Relaxed structures from a DFT study of the reaction O-H* + SiMe3(NEt2) → O-SiMe3* + HNEt2 (first ligand exchange) on amorphous SiO2 with 4.1 OH per nm²

They can include metastable forms and reference structures, such as a clean host or a free molecule. Learned potentials proposed many of the starting structures, and made any amorphous part.

A slab (C3H20O60Si30), relaxed in r2SCAN+rVV10 with the first 34 atoms held:
113
Lattice="12.0481 0 0 -0.1842 12.0409 0 0 0 27.5" pbc="T T F"
H 6.495 8.504 6
H 1.397 2.37 6.221
H 5.891 4.253 6.189
H 11.44 11.547 6.236
O 0.269 11.59 6.618
O 0.771 2.226 6.933
O 8.161 3.645 7.092
H 10.634 4.226 7.212
Si 6.606 3.958 7.436
Si 6.571 8.685 7.449
Si 0.771 0.764 7.654
O 7.192 10.182 7.744
H 2.94 4.14 7.884
Si 9.444 3.98 8.027
O 5.941 2.668 8.148
O 7.549 7.546 8.092
O 5.076 8.57 8.086
O 2.237 0.405 8.21
O 6.488 5.182 8.481
O 9.145 0.083 8.704
O 11.695 0.874 8.784
O 9.067 5.368 8.81
O 3.884 10.753 8.875
O 9.703 2.679 8.951
Si 7.654 6.183 8.968
Si 7.948 10.878 9
Si 3.326 0.06 9.346
Si 10.2 1.178 9.301
Si 4.285 9.267 9.312
O 8.806 9.659 9.647
O 2.968 8.441 9.835
O 6.863 11.426 10.101
O 5.329 9.28 10.562
O 2.308 11.819 10.685
Si 3.014 4.297 9.33
O 3.011 5.892 9.458
O 4.471 1.165 9.661
Si 5.362 2.517 9.669
O 4.386 3.751 9.987
O 1.811 3.587 10.154
O 7.314 6.423 10.531
Si 2.849 7.019 10.574
O 6.521 2.62 10.819
O 10.338 1.09 10.903
Si 9.201 9.469 11.214
O 1.409 6.782 11.279
O 11.73 3.27 11.54
O 10.687 9.989 11.502
O 4.138 7.027 11.573
Si 1.299 3.31 11.669
O 8.997 7.958 11.711
Si 7.107 11.484 11.703
O 9.039 3.181 11.756
Si 10.45 2.366 11.904
Si 4.96 8.399 11.911
Si 7.611 2.439 12.006
Si 7.652 7.08 11.962
Si 2.007 0.278 12.142
O 7.944 0.861 12.068
O 8.188 10.366 12.103
O 1.947 1.912 12.219
O 0.328 11.785 12.372
O 6.408 7.999 12.493
O 1.69 4.57 12.642
O 5.859 11.292 12.713
Si 1.172 6.12 12.75
Si 11.432 10.565 12.815
O 3.968 9.253 12.853
O 7.934 6.031 13.148
O 11.711 6.155 13.342
O 2.758 11.614 13.269
O 10.701 1.836 13.399
O 0.239 9.315 13.367
O 7.166 2.778 13.535
O 1.97 7.17 13.715
O 10.363 11.217 13.878
Si 3.359 10.266 13.96
Si 1.168 8.439 14.378
Si 5.95 11.249 14.36
Si 10.338 0.687 14.471
H 8.006 10.357 14.47
Si 8.262 6.411 14.711
O 9.702 7.172 14.732
Si 7.408 1.827 14.845
O 6.248 0.715 14.907
O 8.793 0.968 14.876
Si 11.198 6.575 14.857
O 2.282 9.487 14.891
O 7.131 10.249 14.862
O 4.567 10.68 14.938
H 7.019 8.252 15.164
O 7.118 7.316 15.388
O 0.148 7.745 15.426
O 8.505 5.067 15.576
H 7.86 4.345 15.681
O 11.32 0.788 15.751
O 11.241 5.295 15.843
H 10.35 4.929 15.975
H 11.514 1.661 16.101
O 7.299 2.786 16.131
H 7.006 0.137 17.8
H 9.657 1.634 17.788
Si 7.379 2.586 17.803
H 5.474 1.009 17.873
H 9.714 3.402 17.944
C 6.504 1.006 18.234
H 5.505 4.136 18.219
H 7.043 5 18.163
C 9.181 2.5 18.255
C 6.556 4.087 18.511
H 6.48 0.864 19.317
H 9.309 2.402 19.335
H 6.6 4.08 19.602
